Relaxed point defects in CdAlBiTe (Pmn21)

Each is one defect in a periodic cell, named by the atoms that it adds and removes. Nearby atoms may have rearranged, and its site needn't be the most stable one. Unless it was free, the lattice is the bulk crystal's, which may come from another functional.

One interstitial Bi atom (Al12Bi13Cd12Te12, charge -1), loosely relaxed in r2SCAN:
49
Lattice="0 9.1214 -6.4859 0 9.1214 6.4859 13.6104 0 0" pbc="T T T"
Bi 2.315 10.135 -5.05
Bi 6.721 10.131 -5.054
Bi 11.323 10.113 -5.024
Al 2.289 7.922 -3.456
Al 6.746 7.922 -3.453
Al 11.319 8.026 -3.278
Cd 2.296 12.394 -3.33
Cd 6.729 12.391 -3.338
Cd 11.327 12.109 -3.021
Bi 4.516 8.014 -1.838
Bi 0.093 8.093 -1.842
Bi 8.939 8.097 -1.834
Te 0.122 12.487 -1.56
Te 8.91 12.494 -1.574
Te 4.512 3.384 -1.499
Te 4.516 12.44 -1.522
Te 0.111 3.418 -1.277
Te 8.911 3.428 -1.272
Al 4.517 1.095 -0.17
Al 4.513 10.173 -0.122
Al 0.012 1.069 -0.037
Al 9.025 1.074 -0.04
Cd 4.51 5.857 -0.004
Al 9.106 10.274 -0.027
Al 13.526 10.256 -0.026
Cd 4.52 14.88 -0.028
Cd 9.154 5.996 0.148
Cd 13.489 5.989 0.13
Cd 9.12 14.892 0.09
Cd 13.517 14.882 0.105
Bi 11.317 8.614 0.838
Bi 11.317 11.634 1.148
Bi 2.23 10.148 1.475
Bi 6.795 10.153 1.475
Te 2.256 5.749 1.733
Te 6.767 5.752 1.731
Te 2.276 14.744 1.715
Te 6.76 14.744 1.716
Te 11.315 14.87 1.921
Te 11.327 5.378 1.964
Al 2.244 7.984 3.163
Al 6.791 7.987 3.162
Al 11.333 7.721 3.342
Cd 2.213 12.337 3.287
Cd 6.809 12.341 3.292
Cd 11.312 12.22 3.84
Bi 4.518 8.01 4.709
Bi 0.021 7.993 4.799
Bi 9.024 8.004 4.788

One interstitial Bi atom (Al12Bi13Cd12Te12, charge -3), loosely relaxed in r2SCAN:
49
Lattice="0 9.1214 -6.4859 0 9.1214 6.4859 13.6104 0 0" pbc="T T T"
Bi 11.292 9.36 -5.292
Bi 6.719 10.273 -5.026
Bi 2.276 10.327 -4.799
Cd 8.079 12.529 -3.89
Al 6.781 8.108 -3.387
Al 2.21 7.976 -3.342
Al 11.479 7.832 -3.133
Cd 11.363 11.381 -3.116
Cd 2.401 12.499 -2.925
Te 8.532 3.445 -1.984
Bi 4.498 8.048 -1.814
Bi 9.049 8.096 -1.799
Bi 0.083 7.917 -1.553
Te 4.377 3.419 -1.49
Te 4.813 12.519 -1.513
Te 13.418 3.43 -1.367
Te 13.584 12.398 -1.431
Te 9.218 12.551 -1.276
Al 4.448 10.278 -0.2
Al 8.984 1.514 -0.133
Cd 9.028 5.848 -0.063
Al 9.005 10.241 -0.064
Cd 13.44 15.029 -0.087
Al 4.435 1.163 -0.045
Cd 4.543 5.873 0.038
Al 0.036 10.192 -0.002
Cd 4.398 14.914 -0.032
Cd 9.14 15.143 0.084
Al 0.03 1.231 0.162
Cd 13.446 5.813 0.373
Bi 10.508 3.66 0.942
Bi 6.665 10.066 1.366
Bi 11.312 10.145 1.452
Bi 2.294 10.228 1.526
Te 6.702 15.003 1.643
Te 2.138 14.839 1.724
Te 2.356 5.705 1.834
Te 6.727 5.838 1.827
Te 11.35 14.68 1.887
Te 11.983 5.838 2.736
Cd 6.334 12.432 2.844
Al 2.281 8.014 3.148
Al 6.782 8.06 3.224
Al 11.394 8.218 3.338
Cd 11.094 12.255 3.351
Cd 2.026 12.436 3.357
Bi 4.485 8.1 4.769
Bi 0.128 8.318 4.843
Bi 9.049 8.283 4.785

One interstitial Bi atom (Al12Bi13Cd12Te12, charge +2, atomic moments summing to 0.7 μB), relaxed in r2SCAN:
49
Lattice="0 9.1214 -6.4859 0 9.1214 6.4859 13.6104 0 0" pbc="T T T"
Bi 6.765 10.145 -5.057
Bi 11.414 10.083 -5.102
Bi 2.299 10.228 -5.005
Al 2.285 8.019 -3.369
Al 6.811 8.014 -3.266
Al 11.373 8.001 -3.25
Cd 2.296 12.43 -3.214
Cd 11.536 12.255 -2.957
Cd 6.688 12.369 -2.971
Bi 0.055 8.086 -1.763
Bi 4.519 8.082 -1.77
Bi 9.088 8.177 -1.769
Te 9.074 3.394 -1.738
Te 0.03 3.469 -1.491
Te 4.534 3.473 -1.495
Te 0.133 12.527 -1.353
Te 4.462 12.536 -1.362
Te 9.103 12.551 -1.262
Al 9.062 1.066 -0.341
Al 0.113 1.192 -0.191
Al 4.483 1.193 -0.194
Cd 9.12 5.913 -0.099
Al 4.512 10.212 -0.068
Cd 0.053 5.888 0.048
Cd 4.528 5.888 0.048
Al 0.067 10.207 -0.049
Al 9.087 10.249 0.027
Cd 0.011 15.045 0.074
Cd 4.535 15.043 0.079
Cd 9.092 15.011 0.203
Bi 11.398 10.146 1.474
Bi 2.295 10.195 1.527
Bi 6.778 10.15 1.473
Bi 9.141 3.156 1.704
Te 6.82 5.7 1.757
Te 11.391 5.684 1.78
Te 2.29 5.752 1.8
Te 2.274 14.87 1.768
Te 6.782 14.904 1.8
Te 11.39 14.889 1.816
Al 6.814 7.996 3.143
Al 11.367 7.995 3.149
Al 2.293 8.026 3.178
Cd 6.705 12.398 3.185
Cd 11.456 12.378 3.207
Cd 2.28 12.434 3.268
Bi 9.088 7.91 4.676
Bi 0.011 8.071 4.718
Bi 4.569 8.068 4.722

One interstitial Bi atom (Al12Bi13Cd12Te12, charge -2, atomic moments summing to 0.5 μB), relaxed in r2SCAN:
49
Lattice="0 9.1214 -6.4859 0 9.1214 6.4859 13.6104 0 0" pbc="T T T"
Bi 11.324 10.129 -5.05
Bi 2.268 10.187 -5.071
Bi 6.773 10.186 -5.076
Al 2.258 7.975 -3.459
Al 6.776 7.981 -3.455
Al 11.322 8.038 -3.3
Cd 2.28 12.428 -3.317
Cd 6.738 12.424 -3.322
Cd 11.319 12.122 -3.044
Bi 4.515 8.083 -1.864
Bi 0.074 8.12 -1.82
Bi 8.961 8.126 -1.816
Te 8.931 12.531 -1.551
Te 4.515 3.399 -1.501
Te 9.111 3.467 -1.454
Te 0.093 12.524 -1.543
Te 4.513 12.478 -1.516
Te 13.529 3.457 -1.449
Al 4.518 1.129 -0.131
Al 9.059 1.18 -0.133
Al 13.594 1.172 -0.127
Al 4.513 10.21 -0.103
Cd 4.519 5.899 -0.045
Al 9.169 10.323 -0.002
Al 13.469 10.311 0
Cd 4.517 14.939 -0.038
Cd 9.172 5.919 0.085
Cd 13.466 5.917 0.083
Cd 9.117 14.892 0.151
Cd 13.515 14.887 0.154
Bi 11.32 8.612 0.841
Bi 11.318 11.68 1.314
Bi 2.212 10.202 1.475
Bi 6.817 10.206 1.474
Te 2.255 5.771 1.704
Te 6.776 5.773 1.706
Te 2.297 14.774 1.74
Te 6.733 14.779 1.745
Te 11.315 14.864 1.927
Te 11.321 5.411 1.974
Al 2.238 8.01 3.137
Al 6.794 8.015 3.136
Cd 2.172 12.364 3.347
Cd 6.855 12.367 3.349
Al 11.323 7.813 3.393
Cd 11.323 10.718 3.999
Bi 4.516 8.066 4.693
Bi 0.061 7.976 4.827
Bi 8.973 7.983 4.825

One interstitial Bi atom (Al12Bi13Cd12Te12, charge -4, atomic moments summing to 0.5 μB), relaxed in r2SCAN:
49
Lattice="0 9.1214 -6.4859 0 9.1214 6.4859 13.6104 0 0" pbc="T T T"
Bi 11.228 8.689 -5.265
Bi 6.775 10.243 -4.978
Bi 2.158 10.319 -4.98
Al 2.197 8.109 -3.349
Al 6.806 8.056 -3.307
Cd 2.311 12.46 -3.083
Al 11.136 8.959 -2.56
Cd 11.128 11.561 -2.414
Bi 4.477 8.166 -1.803
Te 8.791 3.408 -1.687
Bi 0.012 8.072 -1.672
Te 4.689 12.521 -1.607
Te 0.003 3.438 -1.511
Te 4.503 3.45 -1.467
Bi 8.906 7.692 -1.549
Te 0.025 12.573 -1.406
Te 8.66 12.637 -1.262
Al 9.241 10.18 -0.377
Al 9.055 1.149 -0.119
Al 4.563 10.359 -0.118
Cd 4.486 14.938 -0.121
Al 4.471 1.182 -0.039
Cd 4.488 5.96 -0.013
Al 0.115 10.28 -0.036
Cd 13.434 15.055 0.047
Al 13.37 1.174 0.087
Cd 13.517 5.87 0.113
Cd 9.202 15.127 0.122
Cd 8.989 5.538 0.452
Bi 11.113 2.702 1.136
Bi 6.893 10.207 1.314
Bi 11.361 10.273 1.397
Bi 2.357 10.294 1.519
Te 2.234 14.977 1.694
Te 6.722 14.977 1.683
Te 2.241 5.768 1.789
Te 11.348 14.663 1.886
Te 6.475 5.78 1.976
Te 11.435 5.917 2.006
Cd 8.367 3.393 2.384
Cd 6.62 12.442 3.026
Al 2.241 8.083 3.131
Al 6.701 8.148 3.072
Al 11.329 8.214 3.153
Cd 2.235 12.555 3.255
Cd 11.226 12.295 3.385
Bi 8.983 8.121 4.62
Bi 0 8.204 4.726
Bi 4.486 8.167 4.723

One interstitial Cd atom (Al12Bi12Cd13Te12, charge +2), relaxed in r2SCAN:
49
Lattice="0 9.1214 -6.4859 0 9.1214 6.4859 13.6104 0 0" pbc="T T T"
Bi 6.695 10.149 -5.088
Bi 11.453 10.152 -5.085
Bi 2.267 10.262 -4.918
Al 2.267 8.001 -3.352
Al 6.762 7.977 -3.316
Al 11.382 7.979 -3.315
Cd 9.071 10.403 -3.341
Cd 6.72 12.44 -3.221
Cd 11.426 12.441 -3.217
Cd 2.268 12.509 -3.156
Bi 0.026 8.079 -1.762
Bi 4.508 8.079 -1.762
Bi 9.071 7.945 -1.691
Te 9.074 3.39 -1.47
Te 0.012 3.458 -1.491
Te 4.527 3.456 -1.489
Te 0.007 12.546 -1.452
Te 4.532 12.546 -1.454
Te 9.074 12.596 -1.41
Al 0.185 1.176 -0.201
Al 4.35 1.175 -0.201
Al 9.075 1.092 -0.119
Al 0.027 10.256 -0.103
Al 4.511 10.257 -0.104
Cd 0.036 5.885 0.04
Cd 4.499 5.885 0.04
Al 9.074 10.241 -0.035
Cd 4.548 14.995 0.057
Cd 13.597 14.996 0.059
Cd 9.071 15.153 0.141
Cd 9.075 5.661 0.216
Bi 2.269 10.233 1.477
Bi 6.775 10.214 1.457
Bi 11.374 10.215 1.456
Te 2.268 14.874 1.743
Te 2.268 5.775 1.783
Te 6.756 5.767 1.786
Te 11.392 5.767 1.787
Te 6.799 14.835 1.789
Te 11.345 14.837 1.789
Al 2.268 8.059 3.141
Al 6.782 8.068 3.15
Al 11.365 8.069 3.15
Cd 2.27 12.447 3.254
Cd 6.8 12.378 3.295
Cd 11.349 12.38 3.294
Bi 0.007 8.064 4.725
Bi 4.529 8.064 4.725
Bi 9.074 8.068 4.671

Te in place of one Al atom (Al11Bi12Cd12Te13, charge +1), relaxed in r2SCAN:
48
Lattice="0 9.1214 -6.4859 0 9.1214 6.4859 13.6104 0 0" pbc="T T T"
Bi 6.806 10.182 -4.971
Bi 2.457 10.097 -4.822
Bi 11.154 10.102 -4.827
Al 6.805 7.988 -3.318
Al 2.282 7.876 -3.226
Al 11.33 7.881 -3.229
Cd 6.805 12.379 -3.159
Cd 2.246 12.458 -3.185
Cd 11.361 12.461 -3.187
Te 13.606 3.892 -1.766
Bi 4.558 8.03 -1.716
Bi 9.054 8.029 -1.718
Bi 0.001 8.109 -1.735
Te 4.522 12.496 -1.471
Te 9.088 12.493 -1.471
Te 13.608 12.516 -1.457
Te 4.534 3.394 -1.441
Te 9.073 3.395 -1.442
Te 0.002 1.052 -0.058
Al 4.588 1.096 -0.136
Al 9.022 1.096 -0.139
Al 4.518 10.227 -0.074
Al 9.09 10.224 -0.073
Al -0.001 10.26 -0.071
Cd 4.615 14.962 0
Cd 8.988 14.961 -0.001
Cd 4.559 5.826 0.095
Cd 9.052 5.826 0.094
Cd -0.001 5.965 0.111
Cd 13.608 14.816 0.242
Bi 2.258 10.22 1.497
Bi 6.803 10.229 1.454
Bi 11.35 10.222 1.498
Te 2.371 14.848 1.736
Te 11.233 14.853 1.734
Te 6.805 5.715 1.824
Te 2.266 5.768 1.806
Te 11.344 5.772 1.808
Te 6.802 14.825 1.806
Al 6.803 8.049 3.094
Al 2.305 8.058 3.172
Al 11.303 8.061 3.174
Cd 2.3 12.429 3.287
Cd 6.803 12.374 3.326
Cd 11.305 12.434 3.283
Bi -0.001 7.736 4.707
Bi 4.576 8.047 4.703
Bi 9.03 8.046 4.702

Te in place of one Al atom (Al11Bi12Cd12Te13, charge +2, atomic moments summing to 0.7 μB), relaxed in r2SCAN:
48
Lattice="0 9.1214 -6.4859 0 9.1214 6.4859 13.6104 0 0" pbc="T T T"
Bi 6.805 10.197 -4.948
Bi 2.506 10.132 -4.842
Bi 11.104 10.132 -4.843
Al 2.285 7.884 -3.25
Al 11.325 7.884 -3.25
Al 6.805 7.982 -3.324
Cd 6.805 12.412 -3.159
Cd 2.253 12.483 -3.175
Cd 11.354 12.482 -3.176
Bi -0.001 8.085 -1.763
Bi 4.556 8.052 -1.732
Bi 9.054 8.051 -1.732
Te -0.001 3.745 -1.618
Te 4.526 12.501 -1.474
Te 9.083 12.5 -1.473
Te 13.608 12.489 -1.468
Te 4.541 3.413 -1.446
Te 9.07 3.413 -1.447
Al 4.627 1.102 -0.178
Al 8.982 1.103 -0.178
Al -0.001 10.231 -0.058
Al 4.532 10.238 -0.075
Al 9.076 10.237 -0.075
Te 0 1.013 -0.024
Cd 4.602 14.941 0.024
Cd 9 14.941 0.023
Cd 4.553 5.847 0.082
Cd 9.058 5.847 0.082
Cd 13.607 5.973 0.139
Cd 13.608 14.811 0.208
Bi 2.265 10.223 1.49
Bi 6.804 10.229 1.466
Bi 11.343 10.224 1.49
Te 6.805 5.719 1.794
Te 2.268 5.783 1.812
Te 11.34 5.784 1.815
Te 2.338 14.83 1.754
Te 6.802 14.827 1.803
Te 11.265 14.833 1.751
Al 6.804 8.036 3.087
Al 2.342 8.075 3.168
Al 11.265 8.077 3.17
Cd 2.311 12.412 3.295
Cd 6.805 12.385 3.317
Cd 11.299 12.416 3.293
Bi 13.609 7.756 4.676
Bi 4.59 8.021 4.717
Bi 9.016 8.022 4.717

Bi in place of one Cd atom (Al12Bi13Cd11Te12, charge +3), relaxed in r2SCAN:
48
Lattice="0 9.1214 -6.4859 0 9.1214 6.4859 13.6104 0 0" pbc="T T T"
Bi 6.804 10.166 -4.986
Bi 2.291 10.173 -4.935
Bi 11.304 10.175 -4.945
Al 6.811 7.976 -3.362
Al 2.424 7.927 -3.322
Al 11.19 7.938 -3.324
Cd 6.804 12.365 -3.184
Cd 11.352 12.349 -3.125
Cd 2.254 12.357 -3.126
Bi 0.004 8.362 -1.998
Bi 4.615 8.059 -1.708
Bi 9.002 8.057 -1.701
Te 13.607 3.295 -1.465
Te 4.541 12.535 -1.48
Te 9.066 12.534 -1.478
Te 4.532 3.347 -1.401
Te 9.074 3.351 -1.405
Te 13.608 12.599 -1.44
Al 4.567 1.034 -0.085
Al 9.036 1.038 -0.096
Al 4.568 10.276 -0.099
Al 9.035 10.276 -0.095
Cd 4.613 5.811 0.016
Cd 8.987 5.811 0.024
Bi 13.601 5.879 -0.012
Al -0.001 10.363 -0.001
Al 13.605 1.032 0.058
Cd 4.562 14.936 0.083
Cd 9.036 14.936 0.086
Cd 13.603 15.04 0.098
Bi 2.304 10.219 1.468
Bi 6.8 10.231 1.497
Bi 11.303 10.217 1.467
Te 6.797 5.699 1.82
Te 11.306 5.749 1.814
Te 2.292 5.753 1.805
Te 2.272 14.82 1.785
Te 6.798 14.803 1.816
Te 11.328 14.825 1.787
Al 6.8 8.021 3.111
Al 2.274 8.097 3.186
Al 11.328 8.096 3.186
Cd 2.361 12.399 3.299
Cd 11.247 12.4 3.295
Cd 6.802 12.382 3.357
Bi 4.562 7.99 4.725
Bi 9.038 7.988 4.723
Bi 13.606 8.095 4.721

Cd in place of one Te atom (Al12Bi12Cd13Te11, charge +2), relaxed in r2SCAN:
48
Lattice="0 9.1214 -6.4859 0 9.1214 6.4859 13.6104 0 0" pbc="T T T"
Bi 2.265 10.099 -5.034
Bi 11.364 10.12 -5.004
Bi 6.799 10.216 -4.975
Cd 2.728 12.397 -3.5
Al 6.797 8.013 -3.353
Al 2.3 7.982 -3.287
Al 11.298 7.994 -3.273
Cd 11.122 12.386 -3.349
Cd 6.797 12.407 -3.162
Bi 4.565 8.03 -1.751
Bi 13.604 8.017 -1.782
Bi 9.025 8.013 -1.741
Te 4.533 3.4 -1.433
Te 9.073 3.398 -1.439
Te 13.607 3.413 -1.432
Te 4.545 12.535 -1.391
Te 9.066 12.529 -1.397
Cd 12.657 12.489 -0.697
Al 0.001 1.14 -0.09
Al 4.56 1.109 -0.091
Al 4.542 10.207 -0.108
Al 9.005 10.2 -0.105
Al 9.057 1.143 -0.048
Cd 4.56 5.848 0.072
Cd 9.062 5.824 0.085
Cd 13.599 5.845 0.082
Al 13.588 9.906 0.145
Cd 4.523 15.011 0.081
Cd 9.011 15.012 0.087
Cd 13.586 15.243 0.177
Bi 6.778 10.22 1.501
Bi 11.236 10.172 1.537
Bi 2.306 10.251 1.508
Te 6.81 5.722 1.81
Te 2.264 5.781 1.785
Te 11.346 5.753 1.817
Te 2.251 14.832 1.791
Te 6.771 14.834 1.808
Te 11.291 14.829 1.816
Al 6.806 8.022 3.131
Al 2.323 8.044 3.182
Al 11.286 7.988 3.245
Cd 6.798 12.399 3.338
Cd 2.266 12.42 3.359
Cd 11.346 12.383 3.356
Bi 0.009 8.115 4.674
Bi 4.578 8.054 4.733
Bi 9.016 8.081 4.772

Cd in place of one Te atom (Al12Bi12Cd13Te11, charge +4), loosely relaxed in r2SCAN:
48
Lattice="0 9.1214 -6.4859 0 9.1214 6.4859 13.6104 0 0" pbc="T T T"
Bi 11.38 10.031 -5.16
Bi 2.319 10.115 -5.057
Bi 6.83 10.192 -5.012
Cd 10.88 12.335 -3.676
Cd 2.765 12.411 -3.538
Al 6.795 7.996 -3.407
Al 2.416 8.011 -3.303
Al 11.333 8.127 -3.212
Cd 6.692 12.395 -3.245
Bi 9.019 7.983 -1.801
Bi 0.076 8.1 -1.832
Bi 4.632 8.036 -1.738
Te 4.561 3.41 -1.461
Te 0.021 3.469 -1.465
Te 9.068 3.406 -1.445
Te 9.16 12.519 -1.427
Te 4.554 12.575 -1.416
Al 4.556 10.24 -0.162
Al 4.592 1.135 -0.128
Al 9.046 1.116 -0.121
Al 0.077 1.21 -0.121
Al 8.965 10.124 -0.128
Cd 4.578 5.829 0.044
Cd 0.069 5.913 0.022
Cd 9.101 5.848 0.066
Cd 4.549 15.03 0.064
Cd 8.99 15.1 0.063
Al 13.596 9.781 0.25
Cd 11.494 12.424 0.275
Cd 0.108 15.549 0.388
Bi 2.343 10.272 1.487
Bi 6.758 10.252 1.478
Bi 11.179 9.946 1.64
Te 2.297 5.786 1.75
Te 6.844 5.693 1.753
Te 11.41 5.766 1.756
Te 2.35 14.832 1.844
Te 6.796 14.816 1.775
Te 11.328 14.866 1.794
Al 6.755 7.998 3.012
Al 2.432 8.042 3.112
Cd 6.813 12.407 3.329
Cd 11.34 12.313 3.432
Cd 2.296 12.396 3.369
Al 11.375 7.711 3.525
Bi 4.63 8.061 4.729
Bi 8.947 8.094 4.665
Bi 0.168 8.161 4.683

Cd in place of one Te atom (Al12Bi12Cd13Te11, charge -2), relaxed in r2SCAN:
48
Lattice="0 9.1214 -6.4859 0 9.1214 6.4859 13.6104 0 0" pbc="T T T"
Bi 6.758 10.16 -5.045
Bi 11.369 10.156 -5.027
Bi 2.219 10.533 -4.71
Al 11.382 7.947 -3.355
Al 2.259 8.1 -3.396
Al 6.782 8.037 -3.274
Cd 6.618 12.394 -3.299
Cd 11.011 12.353 -3.26
Bi 0.037 7.823 -1.772
Bi 9.101 8.078 -1.776
Bi 4.486 8.07 -1.726
Cd 1.635 12.326 -1.626
Te 0.002 3.39 -1.471
Te 9.13 3.394 -1.461
Te 8.772 12.531 -1.466
Te 4.51 3.384 -1.434
Te 4.494 12.508 -1.428
Cd 12.487 12.564 -1.014
Al 0.229 10.21 -0.49
Cd 0.479 14.756 -0.423
Al 9.078 1.093 -0.079
Al 9.135 10.262 -0.072
Al 4.364 1.117 0.018
Al 0.131 1.155 -0.021
Al 4.583 10.25 -0.024
Cd 9.189 14.981 0.048
Cd 4.352 5.86 0.104
Cd 9.071 5.883 0.05
Cd 4.631 14.953 0.085
Cd 0.106 5.742 0.182
Bi 11.554 10.213 1.323
Bi 2.253 10.144 1.463
Bi 6.864 10.183 1.526
Te 11.539 14.857 1.65
Te 6.747 5.772 1.751
Te 11.328 5.753 1.804
Te 2.35 14.905 1.799
Te 6.903 14.877 1.821
Te 2.254 5.556 2.004
Al 2.253 7.966 3.119
Al 11.403 8.082 3.142
Al 6.761 8.02 3.219
Cd 2.269 12.394 3.248
Cd 11.376 12.413 3.182
Cd 6.808 12.401 3.336
Bi 9.102 8.071 4.69
Bi 0.039 8.142 4.753
Bi 4.47 8.068 4.778

Cd in place of one Te atom (Al12Bi12Cd13Te11, charge -4), loosely relaxed in r2SCAN:
48
Lattice="0 9.1214 -6.4859 0 9.1214 6.4859 13.6104 0 0" pbc="T T T"
Bi 11.319 10.235 -5.027
Bi 6.762 10.256 -5.01
Bi 2.219 10.49 -4.836
Cd 12.644 12.464 -3.619
Al 2.231 8.152 -3.381
Al 6.777 8.084 -3.321
Al 11.357 8.068 -3.32
Cd 6.756 12.353 -2.963
Cd 1.301 12.451 -1.928
Bi 4.494 8.119 -1.75
Bi 9.06 8.135 -1.759
Bi 0.014 8.055 -1.732
Te 9.096 3.36 -1.463
Te 4.306 12.489 -1.527
Te 9.205 12.501 -1.494
Te 4.518 3.356 -1.421
Te 13.584 3.357 -1.441
Cd 12.154 12.623 -0.856
Al 0.136 10.472 -0.372
Cd 0.373 14.607 -0.229
Al 0.044 1.018 -0.076
Al 9.061 1.036 -0.089
Al 4.397 1.039 -0.018
Cd 9.012 5.888 0.004
Al 4.502 10.293 -0.036
Al 9.157 10.287 -0.005
Cd 4.54 14.887 0.046
Cd 0.042 5.85 0.056
Cd 4.415 5.891 0.054
Cd 9.113 14.889 0.121
Bi 2.21 10.149 1.504
Bi 11.504 10.103 1.485
Bi 6.819 10.193 1.494
Te 11.282 5.754 1.704
Te 2.259 5.602 1.845
Te 6.749 5.675 1.773
Te 6.806 14.857 1.847
Te 11.437 14.927 1.795
Te 2.336 14.91 1.885
Al 2.229 7.931 3.105
Al 6.768 7.968 3.145
Al 11.346 7.966 3.198
Cd 11.362 12.403 3.194
Cd 2.249 12.373 3.3
Cd 6.789 12.37 3.346
Bi 4.493 8.011 4.724
Bi 9.03 7.965 4.733
Bi 0.027 7.959 4.763

Cd in place of one Te atom (Al12Bi12Cd13Te11, charge -1, atomic moments summing to 0.4 μB), loosely relaxed in r2SCAN:
48
Lattice="0 9.1214 -6.4859 0 9.1214 6.4859 13.6104 0 0" pbc="T T T"
Bi 6.785 10.211 -4.996
Bi 11.331 10.248 -4.957
Bi 2.209 10.281 -4.908
Al 2.25 7.959 -3.413
Al 6.762 8.046 -3.284
Al 11.333 8.064 -3.264
Cd 6.657 12.446 -3.233
Cd 11.162 12.493 -3.16
Cd 1.846 11.58 -2.278
Bi 0.038 7.818 -1.76
Bi 4.471 8.042 -1.729
Bi 9.046 8.134 -1.732
Te 9.118 3.418 -1.467
Te 8.866 12.593 -1.451
Te 4.51 3.42 -1.432
Te 13.598 3.402 -1.449
Te 4.454 12.486 -1.433
Cd 12.991 12.527 -1.135
Al 0.376 10.116 -0.356
Al 9.076 1.135 -0.071
Al 13.594 1.139 -0.063
Al 9.132 10.325 -0.068
Cd 13.523 14.971 -0.073
Al 4.483 1.143 -0.026
Cd 9.055 5.9 0.038
Al 4.617 10.234 -0.036
Cd 9.103 15.055 0.026
Cd 4.543 14.943 0.075
Cd 0.115 5.753 0.22
Cd 4.358 5.866 0.152
Bi 11.586 10.315 1.266
Bi 2.356 10.117 1.549
Bi 6.878 10.22 1.533
Te 2.226 14.806 1.719
Te 6.758 5.787 1.767
Te 11.315 5.813 1.776
Te 6.829 14.898 1.797
Te 11.311 14.944 1.811
Te 2.251 5.502 2.044
Al 11.415 8.145 3.073
Al 2.293 7.904 3.157
Al 6.791 8.042 3.208
Cd 11.375 12.421 3.216
Cd 2.248 12.389 3.293
Cd 6.799 12.441 3.332
Bi 0.021 8.13 4.711
Bi 9.132 8.136 4.668
Bi 4.515 8.063 4.784

Cd in place of one Te atom (Al12Bi12Cd13Te11, charge -3, atomic moments summing to 0.5 μB), relaxed in r2SCAN:
48
Lattice="0 9.1214 -6.4859 0 9.1214 6.4859 13.6104 0 0" pbc="T T T"
Bi 11.378 10.089 -5.099
Bi 6.757 10.239 -4.983
Bi 2.224 10.502 -4.787
Cd 12.44 12.229 -3.511
Al 2.251 8.113 -3.4
Al 11.356 7.998 -3.293
Al 6.783 8.053 -3.293
Cd 6.739 12.398 -3.042
Bi 0.032 7.954 -1.75
Cd 1.332 12.493 -1.85
Bi 4.488 8.086 -1.736
Bi 9.073 8.104 -1.726
Te 9.103 3.393 -1.459
Te 4.346 12.5 -1.536
Te 9.137 12.509 -1.514
Te 4.507 3.376 -1.434
Te 13.601 3.378 -1.444
Cd 12.085 12.61 -0.783
Al 0.111 10.397 -0.496
Cd 0.283 14.68 -0.275
Al 0.129 1.053 -0.092
Al 9.037 1.1 -0.067
Al 4.505 10.297 -0.06
Al 4.397 1.09 -0.001
Al 9.119 10.299 -0.024
Cd 4.541 14.906 0.014
Cd 0.064 5.82 0.136
Cd 4.414 5.868 0.087
Cd 9.088 5.876 0.081
Cd 9.103 14.916 0.076
Bi 11.506 10.133 1.418
Bi 2.178 10.185 1.433
Bi 6.803 10.21 1.495
Te 6.768 5.726 1.785
Te 11.351 5.696 1.828
Te 2.306 14.907 1.811
Te 6.806 14.871 1.814
Te 11.432 14.894 1.766
Te 2.265 5.58 1.922
Al 2.258 7.97 3.068
Al 6.774 8.017 3.174
Al 11.384 8 3.197
Cd 11.373 12.387 3.205
Cd 2.248 12.393 3.264
Cd 6.789 12.401 3.33
Bi 0.068 8.029 4.729
Bi 9.064 8.036 4.733
Bi 4.486 8.064 4.734

Cd in place of one Bi atom (Al12Bi11Cd13Te12, charge +1), relaxed in r2SCAN:
48
Lattice="0 9.1214 -6.4859 0 9.1214 6.4859 13.6104 0 0" pbc="T T T"
Bi 2.324 10.167 -5.076
Bi 6.794 10.246 -4.955
Bi 11.241 10.188 -5.043
Al 2.252 8.041 -3.331
Al 6.803 8.024 -3.343
Al 11.353 8.045 -3.323
Cd 2.303 12.458 -3.302
Cd 11.303 12.486 -3.288
Cd 6.808 12.473 -3.19
Bi -0.001 8.03 -1.768
Bi 4.527 8.067 -1.786
Bi 9.079 8.06 -1.781
Te 0.003 12.44 -1.563
Te 4.548 3.424 -1.462
Te 9.068 3.437 -1.452
Te 13.608 3.455 -1.52
Te 4.515 12.526 -1.515
Te 9.093 12.53 -1.502
Al 4.619 1.132 -0.135
Al 8.968 1.142 -0.132
Al 0.009 10.194 -0.07
Al 4.533 10.257 -0.13
Al 9.081 10.252 -0.127
Cd 4.505 5.881 0.049
Cd 4.625 14.966 -0.033
Cd 8.98 14.97 -0.027
Al 13.574 1.383 0.086
Cd 0 5.884 0.125
Cd 9.128 5.89 0.074
Cd 0.002 14.34 0.467
Bi 6.808 10.265 1.417
Bi 2.297 10.153 1.477
Bi 11.327 10.172 1.475
Te 6.808 5.752 1.725
Te 2.28 5.839 1.828
Te 6.802 14.849 1.792
Te 2.374 14.879 1.76
Te 11.238 14.89 1.757
Te 11.355 5.88 1.865
Al 6.806 8.061 3.018
Cd 2.335 12.365 3.259
Cd 6.812 12.402 3.3
Cd 11.274 12.38 3.259
Al 2.373 8.087 3.351
Al 11.242 8.146 3.382
Cd 0.02 8.378 4.425
Bi 4.697 8.08 4.715
Bi 8.91 8.086 4.724
